Relaxed structures from a DFT study of atomic Al adsorbed on Al/Ir-terminated IrAl(110)

They can include metastable forms and reference structures, such as a clean host or a free molecule. Learned potentials proposed many of the starting structures, and made any amorphous part.

A slab (Al33Ir32), relaxed in rev-vdW-DF2 with the first 32 atoms held:
65
Lattice="10.4141 0 0 -3.4714 9.8185 0 0 0 22.5" pbc="T T F"
Ir 0.868 1.227 6
Al 3.471 1.227 6
Ir 6.075 1.227 6
Al 8.678 1.227 6
Al 0 3.682 6
Ir 2.603 3.682 6
Al 5.207 3.682 6
Ir 7.81 3.682 6
Ir -0.868 6.136 6
Al 1.736 6.136 6
Ir 4.339 6.136 6
Al 6.943 6.136 6
Al -1.736 8.591 6
Ir 0.868 8.591 6
Al 3.471 8.591 6
Ir 6.075 8.591 6
Al 0 0 8.126
Ir 2.603 0 8.126
Al 5.207 0 8.126
Ir 7.81 0 8.126
Ir -0.868 2.455 8.126
Al 1.736 2.455 8.126
Ir 4.339 2.455 8.126
Al 6.943 2.455 8.126
Al -1.736 4.909 8.126
Ir 0.868 4.909 8.126
Al 3.471 4.909 8.126
Ir 6.075 4.909 8.126
Ir -2.603 7.364 8.126
Al 0 7.364 8.126
Ir 2.603 7.364 8.126
Al 5.207 7.364 8.126
Ir 0.868 1.228 10.197
Ir 6.075 1.226 10.197
Ir 2.577 3.695 10.216
Ir 7.812 3.682 10.197
Ir -0.847 6.116 10.216
Ir 4.318 6.157 10.216
Ir 0.894 8.578 10.216
Ir 6.074 8.591 10.197
Al 3.471 1.227 10.268
Al 8.678 1.227 10.274
Al -0.018 3.657 10.267
Al 5.21 3.68 10.274
Al 1.736 6.137 10.301
Al 6.943 6.136 10.268
Al -1.739 8.593 10.274
Al 3.489 8.616 10.267
Ir 2.602 0.021 12.276
Ir 7.819 0.011 12.289
Ir 4.34 2.433 12.276
Ir 9.538 2.443 12.289
Ir 6.096 4.915 12.276
Ir 7.79 7.358 12.276
Ir 0.853 4.888 12.367
Al 3.543 4.859 12.406
Al -0.072 7.415 12.406
Ir 2.619 7.385 12.367
Al 5.211 0.015 12.54
Al 1.732 2.439 12.54
Al 6.936 2.459 12.538
Al 8.665 4.901 12.54
Al 5.22 7.373 12.54
Al -3.465 9.814 12.538
Al 1.736 6.136 14.232

A slab (Al33Ir32), relaxed in rev-vdW-DF2 with the first 32 atoms held:
65
Lattice="10.4141 0 0 -3.4714 9.8185 0 0 0 22.5" pbc="T T F"
Ir 0.868 1.227 6
Al 3.471 1.227 6
Ir 6.075 1.227 6
Al 8.678 1.227 6
Al 0 3.682 6
Ir 2.603 3.682 6
Al 5.207 3.682 6
Ir 7.81 3.682 6
Ir -0.868 6.136 6
Al 1.736 6.136 6
Ir 4.339 6.136 6
Al 6.943 6.136 6
Al -1.736 8.591 6
Ir 0.868 8.591 6
Al 3.471 8.591 6
Ir 6.075 8.591 6
Al 0 0 8.126
Ir 2.603 0 8.126
Al 5.207 0 8.126
Ir 7.81 0 8.126
Ir -0.868 2.455 8.126
Al 1.736 2.455 8.126
Ir 4.339 2.455 8.126
Al 6.943 2.455 8.126
Al -1.736 4.909 8.126
Ir 0.868 4.909 8.126
Al 3.471 4.909 8.126
Ir 6.075 4.909 8.126
Ir -2.603 7.364 8.126
Al 0 7.364 8.126
Ir 2.603 7.364 8.126
Al 5.207 7.364 8.126
Ir 0.868 1.228 10.204
Ir 6.075 1.227 10.193
Ir 2.563 3.711 10.225
Ir 7.792 3.656 10.168
Ir -0.868 6.136 10.208
Ir 4.339 6.137 10.204
Ir 0.886 8.617 10.168
Ir 6.116 8.563 10.225
Al 8.682 1.205 10.264
Al 3.467 1.25 10.264
Al 0 3.684 10.321
Al 5.184 3.678 10.264
Al 1.733 6.136 10.321
Al 6.945 6.137 10.321
Al -1.735 8.589 10.322
Al 3.495 8.595 10.264
Ir 2.619 0.078 12.285
Ir 9.531 2.376 12.285
Ir 4.312 2.473 12.279
Al 8.542 4.717 12.305
Ir 6.005 4.868 12.285
Ir 2.672 7.405 12.285
Al 0.135 7.555 12.305
Ir 4.366 9.799 12.279
Ir 0.76 4.985 12.436
Ir -2.496 7.287 12.436
Al 1.708 2.512 12.539
Al 3.408 4.916 12.539
Al 5.27 7.357 12.539
Al -3.444 9.761 12.539
Al 5.249 0.06 12.55
Al 6.9 2.395 12.551
Al -0.869 6.136 14.154
